Relaxed structures: Fm-3m Pt(111) on C2/m CuAl(10-1)

12 cells of Pt(111) on 2 of CuAl(10-1), with [01-1] along [010]; the film is strained by +1.6% and −2.7% in the plane and +0.9% along its normal. The learned potential PET-MAD placed the film on the substrate, for up to three pairs of terminations. DFT then relaxed up to 6 Å on each side of the interface, with the rest of the substrate held and the rest of the film rigid, and the same atoms of each slab alone.

The interface (Al40Cu40Pt72), relaxed in r2SCAN+rVV10:
152
Lattice="8.1243 0 0 0 9.7954 0 0 0 40.32" pbc="T T F"
Cu 2.03 6.043 7.22
Cu 6.092 6.043 7.22
Al 2.03 8.544 7.73
Al 6.092 8.544 7.73
Al -0.001 4.831 7.913
Al 4.062 4.831 7.913
Cu 0 7.257 8.024
Cu 4.062 7.257 8.024
Cu 0 9.779 8.273
Cu 4.062 9.779 8.273
Cu 0 2.511 8.508
Cu 4.063 2.511 8.508
Al 2.032 1.268 8.873
Al 6.094 1.268 8.873
Cu 2.03 3.859 9.095
Cu 6.092 3.859 9.095
Al 2.03 6.321 9.573
Al 6.093 6.321 9.573
Al 4.061 8.22 10.235
Al 8.123 8.22 10.235
Cu -0.001 1.043 10.519
Cu 4.061 1.043 10.519
Al 0 3.772 10.69
Al 4.062 3.772 10.69
Cu 2.03 2.398 11.366
Cu 6.092 2.398 11.366
Al 2.032 0.008 11.489
Al 6.094 0.008 11.489
Cu 2.029 4.889 11.575
Cu 6.091 4.889 11.575
Cu 2.031 7.441 11.742
Cu 6.093 7.441 11.742
Al 0 6.117 12.331
Al 4.062 6.117 12.331
Cu 0 8.748 12.641
Cu 4.062 8.748 12.641
Al 0 1.545 12.853
Al 4.062 1.545 12.853
Al 2.031 3.388 13.614
Al 6.093 3.388 13.614
Cu 2.031 5.981 13.826
Cu 6.093 5.981 13.826
Al 2.031 8.611 14.136
Al 6.093 8.611 14.136
Cu 0.01 7.319 14.817
Cu 4.053 7.319 14.817
Cu 4.074 0.026 14.948
Cu 8.113 0.027 14.948
Al 4.086 4.94 14.975
Al 8.101 4.94 14.973
Cu 0.003 2.537 15.067
Cu 4.06 2.537 15.068
Al 2.031 1.204 15.716
Al 6.093 1.184 15.801
Cu 6.094 3.798 15.979
Cu 2.031 3.917 15.955
Al 2.032 6.548 16.224
Al 6.095 6.616 16.186
Al 4.105 8.35 17.069
Al 8.085 8.352 17.07
Cu 4.074 1.087 17.281
Cu 8.113 1.087 17.282
Al 4.085 3.739 17.568
Al 8.102 3.743 17.568
Cu 2.031 2.423 17.958
Cu 6.092 5.085 17.975
Cu 6.094 2.302 18.207
Cu 2.033 5.018 18.15
Al 2.034 0.029 18.425
Cu 2.034 7.382 18.495
Cu 6.096 7.45 18.504
Al 6.099 9.775 19.329
Cu 0.107 8.617 19.444
Cu 3.965 8.616 19.444
Al 4.038 6.05 19.543
Al 0.029 6.054 19.539
Al 0.073 1.622 19.708
Al 3.996 1.613 19.708
Al 2.041 3.627 20.037
Al 6.101 4.074 19.978
Pt 2.041 0.184 20.929
Pt 6.104 7.46 21.164
Pt 4.741 0.088 21.545
Pt 7.467 0.087 21.547
Pt 0.709 7.482 21.615
Pt 3.377 7.482 21.618
Pt 6.106 2.452 21.657
Pt 4.744 5.064 21.723
Pt 7.467 5.061 21.72
Pt 0.677 2.624 21.803
Pt 3.41 2.625 21.8
Pt 2.044 5.144 21.841
Pt 0.702 0.895 23.934
Pt 3.385 0.896 23.934
Pt 2.043 8.315 23.913
Pt 4.764 8.282 23.884
Pt 7.447 8.281 23.884
Pt 6.105 0.894 23.954
Pt 6.106 5.877 23.997
Pt 2.045 3.382 24.091
Pt 4.768 3.384 24.051
Pt 7.444 3.385 24.053
Pt 0.68 5.883 24.071
Pt 3.407 5.884 24.073
Pt 0.691 9.139 26.237
Pt 3.397 9.139 26.237
Pt 6.106 9.119 26.225
Pt 2.044 1.766 26.272
Pt 4.756 1.766 26.27
Pt 7.457 1.766 26.271
Pt 0.686 4.251 26.306
Pt 3.403 4.25 26.306
Pt 6.107 4.251 26.302
Pt 2.044 6.729 26.309
Pt 4.758 6.718 26.279
Pt 7.455 6.718 26.278
Pt 2.046 0.22 28.535
Pt 4.754 0.22 28.535
Pt 7.463 0.22 28.535
Pt 0.692 2.668 28.535
Pt 3.4 2.668 28.535
Pt 6.109 2.668 28.535
Pt 2.046 5.117 28.535
Pt 4.754 5.117 28.535
Pt 7.463 5.117 28.535
Pt 0.692 7.566 28.535
Pt 3.4 7.566 28.535
Pt 6.109 7.566 28.535
Pt 0.695 1.043 30.802
Pt 3.403 1.043 30.802
Pt 6.111 1.043 30.802
Pt 2.049 3.492 30.802
Pt 4.757 3.492 30.802
Pt 7.465 3.492 30.802
Pt 0.695 5.941 30.802
Pt 3.403 5.941 30.802
Pt 6.111 5.941 30.802
Pt 2.049 8.389 30.802
Pt 4.757 8.389 30.802
Pt 7.465 8.389 30.802
Pt 2.051 1.862 33.108
Pt 4.759 1.862 33.108
Pt 7.467 1.862 33.108
Pt 0.697 4.311 33.108
Pt 3.405 4.311 33.108
Pt 6.113 4.311 33.108
Pt 2.051 6.76 33.108
Pt 4.759 6.76 33.108
Pt 7.467 6.76 33.108
Pt 0.697 9.209 33.108
Pt 3.405 9.209 33.108
Pt 6.113 9.209 33.108

The strained slab of Fm-3m Pt(111) alone (Pt72), relaxed in r2SCAN+rVV10:
72
Lattice="8.1243 0 0 0 9.7954 0 0 0 25.6" pbc="T T F"
Pt 0.699 2.428 7.135
Pt 3.407 2.428 7.135
Pt 6.116 2.428 7.134
Pt 2.053 4.877 7.135
Pt 4.761 4.877 7.134
Pt 7.47 4.877 7.134
Pt 0.699 7.326 7.134
Pt 3.407 7.326 7.135
Pt 6.116 7.326 7.134
Pt 2.053 9.775 7.135
Pt 4.761 9.775 7.135
Pt 7.47 9.775 7.134
Pt 0.699 0.869 9.431
Pt 3.407 0.869 9.431
Pt 6.115 0.87 9.431
Pt 2.053 3.317 9.431
Pt 4.761 3.318 9.431
Pt 7.469 3.319 9.431
Pt 0.699 5.767 9.431
Pt 3.407 5.766 9.431
Pt 6.115 5.768 9.431
Pt 2.053 8.215 9.431
Pt 4.761 8.216 9.431
Pt 7.469 8.216 9.431
Pt 2.052 1.728 11.683
Pt 4.761 1.729 11.682
Pt 7.469 1.729 11.682
Pt 0.698 4.178 11.683
Pt 3.406 4.177 11.683
Pt 6.115 4.178 11.682
Pt 2.052 6.626 11.683
Pt 4.761 6.626 11.682
Pt 7.469 6.627 11.682
Pt 0.698 9.075 11.683
Pt 3.406 9.075 11.683
Pt 6.115 9.075 11.682
Pt 2.053 0.132 13.934
Pt 4.761 0.132 13.934
Pt 7.469 0.132 13.934
Pt 0.699 2.581 13.934
Pt 3.407 2.581 13.934
Pt 6.115 2.581 13.934
Pt 2.053 5.03 13.934
Pt 4.761 5.03 13.934
Pt 7.469 5.03 13.934
Pt 0.699 7.478 13.934
Pt 3.407 7.478 13.934
Pt 6.115 7.478 13.934
Pt 0.702 0.955 16.2
Pt 3.41 0.955 16.2
Pt 6.118 0.955 16.2
Pt 2.055 3.404 16.2
Pt 4.764 3.404 16.2
Pt 7.472 3.404 16.2
Pt 0.702 5.853 16.2
Pt 3.41 5.853 16.2
Pt 6.118 5.853 16.2
Pt 2.055 8.302 16.2
Pt 4.764 8.302 16.2
Pt 7.472 8.302 16.2
Pt 2.058 1.774 18.507
Pt 4.766 1.774 18.507
Pt 7.474 1.774 18.507
Pt 0.704 4.223 18.507
Pt 3.412 4.223 18.507
Pt 6.12 4.223 18.507
Pt 2.058 6.672 18.507
Pt 4.766 6.672 18.507
Pt 7.474 6.672 18.507
Pt 0.704 9.121 18.507
Pt 3.412 9.121 18.507
Pt 6.12 9.121 18.507

The interface (Al40Cu40Pt72), relaxed in r2SCAN+rVV10:
152
Lattice="8.1243 0 0 0 9.7954 0 0 0 40.32" pbc="T T F"
Al 4.061 8.262 7.259
Al 8.123 8.262 7.259
Cu 4.061 1.041 7.512
Cu 8.123 1.041 7.512
Al 0 3.603 8.018
Al 4.062 3.603 8.018
Al 2.03 9.745 8.277
Al 6.093 9.745 8.277
Cu 2.031 2.34 8.386
Cu 6.093 2.34 8.386
Cu 2.031 4.844 8.598
Cu 6.093 4.844 8.598
Cu 2.03 7.388 8.591
Cu 6.092 7.388 8.591
Al 0 6.134 9.197
Al 4.062 6.134 9.197
Cu 4.061 8.735 9.669
Cu 8.123 8.735 9.669
Al 0 1.433 9.899
Al 4.062 1.433 9.899
Al 2.031 3.332 10.597
Al 6.093 3.332 10.597
Cu 2.03 5.993 10.807
Cu 6.093 5.993 10.807
Al 2.03 8.627 11.098
Al 6.093 8.627 11.098
Al 0.001 4.902 11.841
Al 4.063 4.902 11.841
Cu 4.061 7.27 11.772
Cu 8.123 7.27 11.772
Cu 4.06 9.794 11.947
Cu 8.122 9.794 11.947
Cu -0.001 2.54 12.086
Cu 4.062 2.54 12.086
Al 2.031 1.212 12.695
Al 6.093 1.212 12.695
Cu 2.031 3.843 13.006
Cu 6.093 3.843 13.006
Al 2.031 6.436 13.217
Al 6.093 6.436 13.217
Al 0 8.278 13.978
Al 4.062 8.278 13.978
Cu 0 1.076 14.19
Cu 4.062 1.076 14.19
Al 0 3.706 14.5
Al 4.062 3.706 14.5
Cu 2.032 2.387 15.154
Cu 6.093 2.387 15.154
Al 2.015 0.023 15.288
Al 6.111 0.023 15.289
Cu 2.021 4.925 15.278
Cu 6.104 4.925 15.278
Cu 2.019 7.444 15.439
Cu 6.107 7.444 15.439
Al 4.063 6.128 16.045
Al 0.002 6.089 16.143
Cu 4.064 8.83 16.342
Cu 0.002 8.757 16.417
Al 4.063 1.598 16.631
Al 0.002 1.477 16.705
Al 1.951 3.422 17.31
Al 6.178 3.422 17.311
Cu 2.016 5.977 17.578
Cu 6.113 5.977 17.577
Al 2.009 8.72 17.878
Al 6.121 8.718 17.879
Cu 4.065 7.384 18.344
Cu 0.003 7.302 18.487
Cu 4.065 0.068 18.657
Al 4.066 4.993 18.664
Cu 0.003 2.594 18.795
Cu 4.066 2.571 18.827
Cu 0.004 9.768 19.041
Al 0.006 5.032 19.436
Al 2.088 1.298 19.611
Al 6.043 1.296 19.61
Cu 2.108 3.906 19.596
Cu 6.025 3.908 19.597
Al 2.117 6.689 19.863
Al 6.017 6.686 19.863
Pt 4.072 5.267 21.158
Pt 0.01 7.614 21.21
Pt 4.074 0.306 21.268
Pt 0.013 2.687 21.365
Pt 1.326 0.237 21.62
Pt 6.823 0.238 21.616
Pt 2.747 2.693 21.664
Pt 5.404 2.692 21.668
Pt 1.355 5.171 21.673
Pt 6.791 5.17 21.672
Pt 2.753 7.775 21.814
Pt 5.396 7.776 21.817
Pt 0.014 1.109 23.938
Pt 2.729 1.079 23.906
Pt 5.423 1.078 23.906
Pt 1.368 3.521 23.912
Pt 6.784 3.522 23.913
Pt 4.076 3.575 23.914
Pt 0.013 5.998 23.933
Pt 2.737 5.991 23.936
Pt 5.414 5.991 23.937
Pt 1.34 8.437 23.979
Pt 6.813 8.438 23.978
Pt 4.075 8.485 24.065
Pt 1.369 1.962 26.219
Pt 4.077 1.961 26.199
Pt 6.785 1.961 26.219
Pt 0.015 4.382 26.2
Pt 2.725 4.405 26.207
Pt 5.43 4.405 26.207
Pt 1.366 6.843 26.23
Pt 4.077 6.846 26.246
Pt 6.789 6.843 26.23
Pt 0.015 9.297 26.231
Pt 2.716 9.329 26.252
Pt 5.439 9.328 26.252
Pt 1.372 0.383 28.483
Pt 4.08 0.383 28.483
Pt 6.788 0.383 28.483
Pt 0.018 2.832 28.483
Pt 2.726 2.832 28.483
Pt 5.434 2.832 28.483
Pt 1.372 5.281 28.483
Pt 4.08 5.281 28.483
Pt 6.788 5.281 28.483
Pt 0.018 7.73 28.483
Pt 2.726 7.73 28.483
Pt 5.434 7.73 28.483
Pt 0.02 1.206 30.749
Pt 2.728 1.206 30.749
Pt 5.436 1.206 30.749
Pt 1.374 3.655 30.749
Pt 4.082 3.655 30.749
Pt 6.79 3.655 30.749
Pt 0.02 6.104 30.749
Pt 2.728 6.104 30.749
Pt 5.436 6.104 30.749
Pt 1.374 8.553 30.749
Pt 4.082 8.553 30.749
Pt 6.79 8.553 30.749
Pt 1.376 2.026 33.056
Pt 4.085 2.026 33.056
Pt 6.793 2.026 33.056
Pt 0.022 4.475 33.056
Pt 2.73 4.475 33.056
Pt 5.439 4.475 33.056
Pt 1.376 6.923 33.056
Pt 4.085 6.923 33.056
Pt 6.793 6.923 33.056
Pt 0.022 9.372 33.056
Pt 2.73 9.372 33.056
Pt 5.439 9.372 33.056

The interface (Al40Cu40Pt72), relaxed in r2SCAN+rVV10:
152
Lattice="8.1243 0 0 0 9.7954 0 0 0 40.32" pbc="T T F"
Al 2.026 6.399 7.148
Al 6.089 6.399 7.148
Al 4.061 8.195 7.633
Al 8.123 8.195 7.633
Cu 4.061 1.003 7.983
Cu 8.123 1.003 7.983
Al 4.061 3.604 8.395
Al 8.123 3.604 8.395
Al 2.03 9.722 8.73
Al 6.092 9.722 8.73
Cu 2.03 2.321 8.876
Cu 6.092 2.321 8.876
Cu 2.029 4.835 9.026
Cu 6.091 4.835 9.026
Cu 2.029 7.428 9.353
Cu 6.091 7.428 9.353
Al -0.001 6.081 9.769
Al 4.061 6.081 9.769
Cu 4.061 8.745 10.124
Cu 8.123 8.745 10.124
Al 4.06 1.45 10.363
Al 8.123 1.45 10.363
Al 2.031 3.339 11.078
Al 6.093 3.339 11.078
Cu 2.031 5.925 11.358
Cu 6.093 5.925 11.358
Al 2.031 8.65 11.62
Al 6.093 8.65 11.62
Cu 4.061 7.272 12.262
Cu 8.123 7.272 12.262
Cu 4.061 0.006 12.441
Cu 8.123 0.006 12.441
Al 0.001 4.898 12.404
Al 4.063 4.898 12.404
Cu 0 2.539 12.525
Cu 4.062 2.539 12.525
Al 2.031 1.212 13.207
Al 6.093 1.212 13.207
Cu 2.031 3.843 13.518
Cu 6.093 3.843 13.518
Al 2.031 6.436 13.729
Al 6.093 6.436 13.729
Al 0 8.278 14.491
Al 4.062 8.278 14.491
Cu 0 1.076 14.702
Cu 4.062 1.076 14.702
Al 0.001 3.743 15.04
Al 4.06 3.743 15.041
Cu 2.03 2.373 15.583
Cu 6.093 2.369 15.557
Cu 6.093 4.991 15.736
Al 2.03 0.003 15.83
Cu 2.031 4.963 15.798
Al 6.093 0.013 15.851
Cu 6.093 7.445 15.949
Cu 2.031 7.428 15.981
Al 4.075 6.101 16.722
Al 8.111 6.102 16.723
Cu 4.064 8.764 16.927
Cu 8.121 8.765 16.926
Al 4.064 1.577 17.098
Al 8.118 1.58 17.098
Al 6.085 3.52 17.613
Al 2.029 3.43 17.73
Cu 2.031 5.894 18.176
Cu 6.092 5.988 18.2
Al 2.029 8.575 18.587
Al 6.09 8.597 18.585
Cu 4.086 7.383 18.982
Cu 8.094 7.389 18.983
Cu 4.065 0.11 19.129
Cu 8.116 0.113 19.126
Cu 0.081 2.716 19.181
Cu 3.98 2.72 19.176
Al 6.09 1.448 19.598
Al 2.031 1.214 19.866
Cu 6.096 3.782 19.861
Al 4.193 5.253 19.863
Al 7.997 5.255 19.853
Cu 2.03 3.994 20.027
Pt 2.025 6.931 20.549
Pt 6.088 9.383 21.12
Pt 4.738 2.24 21.629
Pt 7.431 2.232 21.632
Pt 4.618 7.15 21.559
Pt 7.552 7.145 21.556
Pt 0.693 9.543 21.582
Pt 3.36 9.55 21.587
Pt 6.08 4.894 21.947
Pt 2.021 2.252 21.989
Pt 0.668 4.676 22.063
Pt 3.37 4.681 22.067
Pt 6.082 8.037 23.817
Pt 4.747 0.605 23.887
Pt 7.418 0.602 23.886
Pt 0.679 7.995 23.93
Pt 3.359 7.996 23.932
Pt 6.081 3.075 24.03
Pt 2.019 0.563 24.057
Pt 0.635 3.024 24.202
Pt 3.402 3.025 24.202
Pt 2.018 5.611 24.183
Pt 4.731 5.631 24.174
Pt 7.431 5.629 24.172
Pt 6.08 1.486 26.262
Pt 2.018 8.818 26.301
Pt 4.74 8.86 26.254
Pt 7.421 8.86 26.253
Pt 0.654 1.439 26.357
Pt 3.382 1.44 26.357
Pt 2.018 3.932 26.4
Pt 4.738 3.956 26.372
Pt 7.423 3.956 26.371
Pt 0.662 6.439 26.372
Pt 3.374 6.439 26.373
Pt 6.08 6.477 26.358
Pt 2.019 2.373 28.604
Pt 4.728 2.373 28.604
Pt 7.436 2.373 28.604
Pt 0.666 4.822 28.604
Pt 3.374 4.822 28.604
Pt 6.082 4.822 28.604
Pt 2.019 7.271 28.604
Pt 4.728 7.271 28.604
Pt 7.436 7.271 28.604
Pt 0.666 9.72 28.604
Pt 3.374 9.72 28.604
Pt 6.082 9.72 28.604
Pt 2.022 0.748 30.871
Pt 4.73 0.748 30.871
Pt 7.438 0.748 30.871
Pt 0.668 3.197 30.871
Pt 3.376 3.197 30.871
Pt 6.084 3.197 30.871
Pt 2.022 5.646 30.871
Pt 4.73 5.646 30.871
Pt 7.438 5.646 30.871
Pt 0.668 8.095 30.871
Pt 3.376 8.095 30.871
Pt 6.084 8.095 30.871
Pt 0.67 1.567 33.178
Pt 3.378 1.567 33.178
Pt 6.087 1.567 33.178
Pt 2.024 4.016 33.178
Pt 4.732 4.016 33.178
Pt 7.441 4.016 33.178
Pt 0.67 6.465 33.178
Pt 3.378 6.465 33.178
Pt 6.087 6.465 33.178
Pt 2.024 8.914 33.178
Pt 4.732 8.914 33.178
Pt 7.441 8.914 33.178
